Relaxed structures from a DFT study of Sc(C2H5)I2 adsorbed on Al/Sc-terminated Al3Sc(111)

They can include metastable forms and reference structures, such as a clean host or a free molecule. Learned potentials proposed many of the starting structures, and made any amorphous part.

A slab (Al48C2H5I2Sc17), relaxed in rev-vdW-DF2 with the first 32 atoms held:
74
Lattice="11.5808 0 0 -5.7904 10.0292 0 0 0 25" pbc="T T F"
Sc 0 0 6
Al 2.895 0 6
Sc 5.79 0 6
Al 8.686 0 6
Al -1.448 2.507 6
Al 1.448 2.507 6
Al 4.343 2.507 6
Al 7.238 2.507 6
Sc -2.895 5.015 6
Al 0 5.015 6
Sc 2.895 5.015 6
Al 5.79 5.015 6
Al -4.343 7.522 6
Al -1.448 7.522 6
Al 1.448 7.522 6
Al 4.343 7.522 6
Al 1.448 0.836 8.364
Al 4.343 0.836 8.364
Al 7.238 0.836 8.364
Al 10.133 0.836 8.364
Sc 0 3.343 8.364
Al 2.895 3.343 8.364
Sc 5.79 3.343 8.364
Al 8.686 3.343 8.364
Al -1.448 5.85 8.364
Al 1.448 5.85 8.364
Al 4.343 5.85 8.364
Al 7.238 5.85 8.364
Sc -2.895 8.358 8.364
Al 0 8.358 8.364
Sc 2.895 8.358 8.364
Al 5.79 8.358 8.364
Sc 2.895 1.671 10.723
Sc 8.698 1.664 10.673
Al 4.335 4.185 10.747
Al 7.241 4.182 10.743
Sc -0.009 6.686 10.711
Sc 5.777 6.709 10.689
Al 0.002 1.726 10.776
Al 5.792 1.679 10.752
Al -1.438 4.185 10.823
Al 1.416 4.178 10.821
Al -2.893 6.705 10.826
Al 2.872 6.712 10.798
Al -4.314 9.179 10.763
Al -1.462 9.172 10.8
Al 1.449 9.175 10.794
Al 4.303 9.182 10.761
Al 7.285 2.47 12.997
Al 5.793 5.035 12.966
Sc -0.007 0.013 13.055
Al 4.375 2.563 13.061
Al -1.414 2.512 13.206
Al 1.415 2.513 13.239
Al 1.444 7.547 13.242
Al -4.35 7.571 13.212
Al 4.319 7.6 13.167
Al -2.941 9.981 13.179
Al 2.91 10.001 13.182
Sc 5.776 0.049 13.265
Al -0.026 5.002 13.282
Sc 2.938 5.016 13.278
Al -1.473 7.516 13.272
Sc 8.59 4.971 13.352
Sc 6.148 3.54 15.324
H -2.695 5.357 15.577
C 7.982 4.742 15.798
I 5.517 0.776 16.129
I 3.808 5.03 16.146
H 7.292 5.473 16.282
H 9.255 3.085 16.424
C 8.373 3.635 16.784
H 7.591 2.84 16.925
H 8.566 3.994 17.807

A slab (Al48C2H5I2Sc17), relaxed in rev-vdW-DF2 with the first 32 atoms held:
74
Lattice="11.5808 0 0 -5.7904 10.0292 0 0 0 25" pbc="T T F"
Sc 0 0 6
Al 2.895 0 6
Sc 5.79 0 6
Al 8.686 0 6
Al -1.448 2.507 6
Al 1.448 2.507 6
Al 4.343 2.507 6
Al 7.238 2.507 6
Sc -2.895 5.015 6
Al 0 5.015 6
Sc 2.895 5.015 6
Al 5.79 5.015 6
Al -4.343 7.522 6
Al -1.448 7.522 6
Al 1.448 7.522 6
Al 4.343 7.522 6
Al 1.448 0.836 8.364
Al 4.343 0.836 8.364
Al 7.238 0.836 8.364
Al 10.133 0.836 8.364
Sc 0 3.343 8.364
Al 2.895 3.343 8.364
Sc 5.79 3.343 8.364
Al 8.686 3.343 8.364
Al -1.448 5.85 8.364
Al 1.448 5.85 8.364
Al 4.343 5.85 8.364
Al 7.238 5.85 8.364
Sc -2.895 8.358 8.364
Al 0 8.358 8.364
Sc 2.895 8.358 8.364
Al 5.79 8.358 8.364
Sc 2.888 1.672 10.707
Sc 8.678 1.676 10.688
Sc 0.006 6.694 10.683
Sc 5.787 6.685 10.688
Al -0.022 1.679 10.778
Al 5.795 1.68 10.797
Al -1.413 4.159 10.761
Al 1.44 4.199 10.764
Al 4.349 4.183 10.789
Al 7.203 4.16 10.761
Al -2.895 6.729 10.761
Al 2.899 6.717 10.831
Al -4.355 9.181 10.774
Al -1.433 9.185 10.767
Al 1.466 9.193 10.83
Al 4.329 9.191 10.848
Al 1.294 2.624 12.996
Sc 8.685 5.009 13.042
Al -2.879 9.852 12.99
Al 4.439 2.563 13.094
Al 7.254 2.534 13.207
Al 10.104 2.535 13.22
Al -0.051 5.028 13.187
Al 5.822 5.005 13.183
Al -1.456 7.468 13.193
Al 7.255 7.487 13.201
Al 1.478 7.551 13.232
Sc 5.74 0.022 13.306
Sc 0.117 0.059 13.328
Sc 2.898 4.972 13.284
Al 4.35 7.551 13.258
Al 2.913 10.025 13.267
Sc 2.617 1.545 15.216
H 5.745 9.644 15.531
C 0.837 0.264 15.743
I 3.018 4.311 16.14
I 4.998 0.22 16.179
H -4.22 9.577 16.178
H -0.445 1.885 16.447
C 0.433 1.314 16.782
H 1.218 2.09 16.978
H 0.226 0.891 17.779

A slab (Al48C2H5I2Sc17), relaxed in rev-vdW-DF2 with the first 32 atoms held:
74
Lattice="11.5808 0 0 -5.7904 10.0292 0 0 0 25" pbc="T T F"
Sc 0 0 6
Al 2.895 0 6
Sc 5.79 0 6
Al 8.686 0 6
Al -1.448 2.507 6
Al 1.448 2.507 6
Al 4.343 2.507 6
Al 7.238 2.507 6
Sc -2.895 5.015 6
Al 0 5.015 6
Sc 2.895 5.015 6
Al 5.79 5.015 6
Al -4.343 7.522 6
Al -1.448 7.522 6
Al 1.448 7.522 6
Al 4.343 7.522 6
Al 1.448 0.836 8.364
Al 4.343 0.836 8.364
Al 7.238 0.836 8.364
Al 10.133 0.836 8.364
Sc 0 3.343 8.364
Al 2.895 3.343 8.364
Sc 5.79 3.343 8.364
Al 8.686 3.343 8.364
Al -1.448 5.85 8.364
Al 1.448 5.85 8.364
Al 4.343 5.85 8.364
Al 7.238 5.85 8.364
Sc -2.895 8.358 8.364
Al 0 8.358 8.364
Sc 2.895 8.358 8.364
Al 5.79 8.358 8.364
Sc 2.888 1.681 10.702
Sc 8.681 1.673 10.702
Sc 0 6.685 10.699
Sc 5.78 6.685 10.704
Al -0.015 1.694 10.803
Al 5.794 1.694 10.798
Al -1.445 4.164 10.795
Al 1.404 4.159 10.765
Al 4.367 4.158 10.759
Al 7.224 4.16 10.793
Al -2.89 6.694 10.755
Al 2.887 6.73 10.767
Al -4.34 9.203 10.755
Al -1.464 9.188 10.777
Al 1.462 9.194 10.794
Al 4.314 9.194 10.799
Al -4.327 7.543 12.998
Al 2.911 0.017 13.104
Sc 2.882 5.011 13.052
Al -1.419 7.527 13.113
Al -1.443 2.524 13.239
Al 1.424 2.549 13.198
Al 4.353 2.542 13.203
Al 7.232 2.516 13.235
Al 0.011 4.975 13.187
Al 5.736 4.968 13.174
Al 1.48 7.524 13.196
Al 4.283 7.502 13.193
Sc -0.014 10.021 13.238
Al 2.892 10.014 13.223
Sc -2.907 5.061 13.26
Sc -5.757 10.005 13.269
H 5.419 0.832 15.442
H 0.557 9.284 15.424
Sc -2.999 8.3 15.469
C -0.091 9.958 16.034
I -3.168 5.513 16.172
I -5.451 9.633 16.182
C -1.322 9.225 16.531
H 6.376 0.316 16.818
H -1.022 8.348 17.147
H -1.914 9.884 17.204

A slab (Al48C2H5I2Sc17), relaxed in rev-vdW-DF2 with the first 32 atoms held:
74
Lattice="11.5808 0 0 -5.7904 10.0292 0 0 0 25" pbc="T T F"
Sc 0 0 6
Al 2.895 0 6
Sc 5.79 0 6
Al 8.686 0 6
Al -1.448 2.507 6
Al 1.448 2.507 6
Al 4.343 2.507 6
Al 7.238 2.507 6
Sc -2.895 5.015 6
Al 0 5.015 6
Sc 2.895 5.015 6
Al 5.79 5.015 6
Al -4.343 7.522 6
Al -1.448 7.522 6
Al 1.448 7.522 6
Al 4.343 7.522 6
Al 1.448 0.836 8.364
Al 4.343 0.836 8.364
Al 7.238 0.836 8.364
Al 10.133 0.836 8.364
Sc 0 3.343 8.364
Al 2.895 3.343 8.364
Sc 5.79 3.343 8.364
Al 8.686 3.343 8.364
Al -1.448 5.85 8.364
Al 1.448 5.85 8.364
Al 4.343 5.85 8.364
Al 7.238 5.85 8.364
Sc -2.895 8.358 8.364
Al 0 8.358 8.364
Sc 2.895 8.358 8.364
Al 5.79 8.358 8.364
Sc 2.888 1.676 10.684
Sc 8.685 1.676 10.694
Sc -0.003 6.693 10.705
Sc 5.787 6.677 10.684
Al -0.005 1.712 10.761
Al 5.788 1.684 10.847
Al -1.451 4.172 10.795
Al 1.438 4.17 10.793
Al 4.354 4.163 10.824
Al 7.215 4.16 10.837
Al -2.915 6.68 10.767
Al 2.911 6.679 10.763
Al -4.314 9.175 10.758
Al -1.463 9.207 10.777
Al 1.454 9.212 10.775
Al 4.301 9.171 10.765
Sc 11.572 0.005 13.042
Al -1.613 7.595 12.994
Al 1.616 7.599 12.99
Al -0.009 4.907 13.095
Al 2.838 0.004 13.194
Al 8.706 0.01 13.228
Al -1.431 2.496 13.202
Al 1.426 2.471 13.192
Al 4.356 2.494 13.241
Al 5.78 4.973 13.231
Al 4.385 7.549 13.203
Al 7.2 7.568 13.177
Al 7.217 2.487 13.285
Sc -2.858 5.046 13.301
Sc 2.85 5.036 13.289
Sc -0.01 9.899 13.329
Sc 0.026 6.996 15.219
H 5.502 0.243 15.528
C -0.192 9.181 15.744
I 2.24 5.288 16.142
I -2.306 5.587 16.179
H -1.19 8.921 16.165
H 1.849 9.438 16.478
C 0.898 8.991 16.803
H 1.146 7.919 17.017
H 0.63 9.399 17.791

A slab (Al48C2H5I2Sc17), relaxed in rev-vdW-DF2 with the first 32 atoms held:
74
Lattice="11.5808 0 0 -5.7904 10.0292 0 0 0 25" pbc="T T F"
Sc 0 0 6
Al 2.895 0 6
Sc 5.79 0 6
Al 8.686 0 6
Al -1.448 2.507 6
Al 1.448 2.507 6
Al 4.343 2.507 6
Al 7.238 2.507 6
Sc -2.895 5.015 6
Al 0 5.015 6
Sc 2.895 5.015 6
Al 5.79 5.015 6
Al -4.343 7.522 6
Al -1.448 7.522 6
Al 1.448 7.522 6
Al 4.343 7.522 6
Al 1.448 0.836 8.364
Al 4.343 0.836 8.364
Al 7.238 0.836 8.364
Al 10.133 0.836 8.364
Sc 0 3.343 8.364
Al 2.895 3.343 8.364
Sc 5.79 3.343 8.364
Al 8.686 3.343 8.364
Al -1.448 5.85 8.364
Al 1.448 5.85 8.364
Al 4.343 5.85 8.364
Al 7.238 5.85 8.364
Sc -2.895 8.358 8.364
Al 0 8.358 8.364
Sc 2.895 8.358 8.364
Al 5.79 8.358 8.364
Sc 2.88 1.681 10.69
Sc 8.679 1.667 10.676
Sc 0.001 6.694 10.676
Sc 5.789 6.687 10.717
Al -0.011 1.702 10.829
Al 5.785 1.724 10.766
Al -1.459 4.185 10.848
Al 1.416 4.174 10.829
Al 4.326 4.171 10.768
Al 7.258 4.17 10.807
Al -2.877 6.674 10.807
Al 2.885 6.699 10.783
Al -4.344 9.212 10.768
Al -1.495 9.172 10.766
Al 1.473 9.179 10.757
Al 4.327 9.197 10.783
Sc 5.787 0.002 13.041
Al 5.773 4.828 13.011
Al -4.189 7.632 13.011
Al 4.199 7.605 13.068
Al 2.929 0.016 13.193
Al 8.633 0.01 13.191
Al -1.443 2.518 13.195
Al 4.347 2.471 13.193
Al 7.229 2.465 13.208
Al -0.005 5.006 13.193
Al -1.415 7.553 13.207
Al 1.413 7.563 13.192
Al 1.408 2.53 13.254
Sc 2.94 5.044 13.279
Sc 5.787 9.977 13.279
Sc 8.572 5.082 13.562
Sc 5.895 6.626 15.186
H -1.714 5.363 15.612
H 8.963 3.809 15.662
C 7.713 5.583 15.934
C -2.564 4.831 16.098
I 3.554 5.277 16.177
I 5.889 9.329 16.177
H -3.777 6.574 16.443
H 6.903 5.013 16.454
H -2.244 4.684 17.142
